Relaxed surfaces of Gd2Pd2O7 (Imma)

Miller indices refer to the conventional cell with roughly a = 7.2 Å, b = 10.1 Å, c = 7.3 Å. A slab's termination, or an adsorbate's site, needn't be the most stable one. Unless it was free, the lattice is the bulk crystal's, which may come from another functional.

A (011) slab (8 Gd, 28 O and 8 Pd atoms, net moment 2 μB), relaxed in r2SCAN with the first 19 atoms held:
44
Lattice="7.2157 0 0 -3.5694 6.271 0 0 0 25.9229" pbc="T T F"
O 2.263 2.88 10.913
O -0.004 1.822 11.212
O 2.06 5.373 11.212
Pd 1.789 1.057 11.624
Pd 5.397 1.057 11.624
Gd 0.005 4.193 11.624
Pd 3.613 4.193 11.624
O 3.583 0.292 12.036
O 5.165 3.012 12.036
O -2.253 5.506 12.335
O 5.496 1 13.633
O 1.703 1.386 13.588
O 3.284 4.106 13.588
O 0.213 4.072 13.81
Gd 0 0 14.573
Gd 3.608 0 14.573
Gd -1.785 3.136 14.573
Pd 1.823 3.136 14.573
O 3.434 2.199 15.335
O -1.901 3.457 7.733
O -0.299 6.213 7.733
O 1.712 3.2 7.903
O -3.46 6.207 7.857
Pd -1.804 5.244 8.605
Gd -0.028 2.092 8.696
Gd 3.452 2.189 8.677
Gd 1.815 5.26 8.696
O -0.255 4.344 9.497
O 5.212 1.165 9.646
O 1.841 0.721 9.666
O 3.93 4.314 9.666
O -1.809 5.248 15.378
O 0.335 2.185 15.506
O 1.913 4.899 15.506
O 6.004 0.704 16.752
O -1.523 3.191 17.169
O 0.119 6.016 17.169
Pd 0.114 2.039 17.427
Pd 1.931 5.163 17.427
Gd 3.503 2.159 17.549
Pd -1.719 5.195 17.504
O 1.562 0.826 17.988
O 3.701 4.505 17.988
O 1.481 3.335 18.055

A (100) slab (12 Gd, 42 O and 12 Pd atoms), relaxed in r2SCAN:
66
Lattice="7.2447 0 0 0 10.1566 0 0 0 26.261" pbc="T T F"
O 3.004 0.898 7.906
O 3.004 4.181 7.906
Gd 3.173 7.617 8.045
Pd 2.339 2.539 8.2
O 4.704 6.183 8.305
O 4.704 9.052 8.305
O 0.918 2.539 9.386
O 1.894 6.176 9.352
O 1.894 9.059 9.352
Pd 3.632 0.017 9.542
Pd 3.632 5.061 9.542
Gd 6.88 5.443 9.486
Gd 6.88 9.792 9.486
O 5.276 1.06 9.634
O 5.276 4.018 9.634
O 6.642 7.617 9.68
O 3.074 1.204 11.08
O 3.074 3.875 11.08
O 3.921 6.265 11.101
O 3.921 8.97 11.101
Pd 1.629 2.539 11.277
Gd 5.422 2.539 11.271
Gd 1.609 7.617 11.278
Pd 5.377 7.617 11.382
O 0.211 1.17 11.478
O 0.211 3.908 11.478
O 6.798 6.26 11.628
O 6.798 8.975 11.628
Pd 7.14 0.042 13.131
Gd 3.418 0.126 13.131
O 5.42 1.048 13.131
O 2.409 2.539 13.131
O 5.42 4.03 13.131
Gd 3.418 4.953 13.131
Pd 7.14 5.036 13.131
O 1.596 6.18 13.131
O 4.431 7.617 13.131
O 1.596 9.055 13.131
O 6.798 6.26 14.633
O 6.798 8.975 14.633
O 0.211 1.17 14.783
O 0.211 3.908 14.783
Pd 5.377 7.617 14.879
Pd 1.629 2.539 14.984
Gd 5.422 2.539 14.991
Gd 1.609 7.617 14.983
O 3.074 1.204 15.181
O 3.074 3.875 15.181
O 3.921 6.265 15.16
O 3.921 8.97 15.16
O 5.276 1.06 16.627
O 5.276 4.018 16.627
O 6.642 7.617 16.581
Pd 3.632 0.017 16.719
Pd 3.632 5.061 16.719
Gd 6.88 5.443 16.775
Gd 6.88 9.792 16.775
O 0.918 2.539 16.875
O 1.894 6.176 16.909
O 1.894 9.059 16.909
O 4.704 6.183 17.956
O 4.704 9.052 17.956
Pd 2.339 2.539 18.061
Gd 3.173 7.617 18.216
O 3.004 0.898 18.355
O 3.004 4.181 18.355

A (110) slab (16 Gd, 56 O and 16 Pd atoms, net moment 2 μB), relaxed in r2SCAN with the first 38 atoms held:
88
Lattice="7.2157 0 0 0.0582 12.5314 0 0 0 27.1861" pbc="T T F"
O 0.362 0.196 11.536
O 7.07 6.241 11.493
O 3.999 6.462 11.536
O 3.492 12.507 11.493
Pd 0.034 2.075 12.117
Gd 3.642 2.075 12.117
Gd 1.852 5.207 12.117
Pd 5.46 5.207 12.117
Gd 0.063 8.34 12.117
Pd 3.671 8.34 12.117
Pd 1.881 11.473 12.117
Gd 5.489 11.473 12.117
O 6.921 3.953 12.698
O 3.85 4.174 12.741
O 3.342 10.218 12.698
O 0.271 10.439 12.741
O 5.697 1.288 13.089
O 2.118 7.554 13.089
O 1.384 2.301 13.593
O 5.021 8.566 13.593
O 5.581 5.544 14.097
O 2.002 11.81 14.097
O 1.787 5.371 14.445
O 5.424 11.637 14.445
O 3.651 1.663 14.488
O 0.072 7.928 14.488
Pd 1.857 1.016 15.069
Pd 5.465 1.016 15.069
Gd 0.068 4.149 15.069
Gd 3.675 4.149 15.069
Pd 1.886 7.282 15.069
Pd 5.494 7.282 15.069
Gd 0.097 10.415 15.069
Gd 3.705 10.415 15.069
O 0.063 0.37 15.65
O 3.7 6.636 15.65
O 5.564 2.927 15.693
O 1.985 9.193 15.693
O 0.883 10.595 7.891
O 5.448 1.158 8.327
O 1.697 7.516 8.273
O 5.347 7.479 8.55
O 1.68 1.225 8.613
O 3.61 9.961 8.58
O 7.208 3.64 8.668
Gd 0.087 12.331 8.977
Gd 3.621 12.479 9.141
Pd 5.458 2.931 9.244
Gd 7.188 6.29 9.156
Pd 1.755 9.367 9.16
Pd 1.761 3.055 9.269
Gd 3.471 6.621 9.285
Pd 5.357 9.347 9.257
O 3.604 2.36 9.768
O 1.958 5.046 9.751
O 7.209 8.731 9.832
O 5.506 11.279 9.833
O 5.284 4.802 10.064
O 1.789 11.12 10.153
O 2.325 8.115 10.677
O 5.757 1.929 10.841
O 1.589 2.911 11.195
O 5.213 9.125 11.187
O 1.806 2.781 15.978
O 5.413 9.015 16.002
O 5.966 5.972 16.458
O 2.359 12.278 16.534
O 5.214 0.74 17.035
O 1.684 6.972 17.152
O 3.496 4.164 17.411
O 0.428 4.302 17.373
O 7.152 10.361 17.389
O 4.05 10.551 17.38
Pd 1.894 3.007 17.899
Gd 4.068 6.277 17.894
Pd 0.041 6.155 18.027
Gd 1.967 9.313 18.035
Pd 5.539 9.262 17.964
Pd 3.696 12.41 18.014
Gd 0.316 12.479 18.01
Gd 5.492 3.005 18.071
O 3.295 1.802 18.566
O 0.312 2.064 18.584
O 6.928 8.036 18.64
O 3.928 8.317 18.677
O 5.707 5.172 18.917
O 2.13 11.481 18.92
O 5.267 12.424 19.167

A (001) slab (12 Gd, 42 O and 12 Pd atoms, net moment 2 μB), relaxed in r2SCAN with the first 27 atoms held:
66
Lattice="7.254 0 0 0 10.1566 0 0 0 25.6608" pbc="T T F"
O 0 2.539 10.726
O 2.054 1.203 11.312
O 5.2 1.203 11.312
O 2.054 3.875 11.312
O 5.2 3.875 11.312
Gd 0 0 11.664
Pd 3.627 0 11.664
Gd 0 5.078 11.664
Pd 3.627 5.078 11.664
O 2.054 6.281 12.016
O 5.2 6.281 12.016
O 2.054 8.954 12.016
O 5.2 8.954 12.016
O 0 7.617 12.602
O 3.627 1.074 13.367
O 3.627 4.005 13.367
Gd 1.814 2.539 13.475
Gd 5.441 2.539 13.475
Pd 1.814 7.617 13.475
Pd 5.441 7.617 13.475
O 0 1.074 13.584
O 0 4.005 13.584
O 3.627 7.617 14.348
O 1.573 6.281 14.935
O 5.681 6.281 14.935
O 1.573 8.954 14.935
O 5.681 8.954 14.935
O 1.682 6.226 7.781
O 5.572 6.226 7.781
O 1.682 9.009 7.781
O 5.572 9.009 7.781
Gd 3.627 0.273 8.126
Gd 3.627 4.806 8.126
Pd 0 5.159 8.185
Pd 0 10.076 8.185
O 1.487 1.202 8.422
O 5.767 1.202 8.422
O 1.487 3.876 8.422
O 5.767 3.876 8.422
O 3.627 2.539 8.992
Gd 1.861 7.617 9.643
Gd 5.393 7.617 9.643
Pd 1.774 2.539 9.85
Pd 5.48 2.539 9.85
O 0 6.246 9.774
O 0 8.989 9.774
O 3.627 6.053 9.878
O 3.627 9.182 9.878
Pd 0 5.116 15.345
Pd 0 10.119 15.345
Gd 3.627 5.08 15.403
Gd 3.627 10.155 15.403
O 1.563 1.151 15.669
O 5.691 1.151 15.669
O 1.563 3.928 15.669
O 5.691 3.928 15.669
O 3.627 2.539 16.258
Gd 1.814 7.617 16.89
Gd 5.441 7.617 16.89
Pd 1.715 2.539 17.036
Pd 5.539 2.539 17.036
O 0 6.124 17.064
O 0 9.111 17.064
O 3.627 6.251 17.179
O 3.627 8.984 17.179
O 0 2.539 17.832
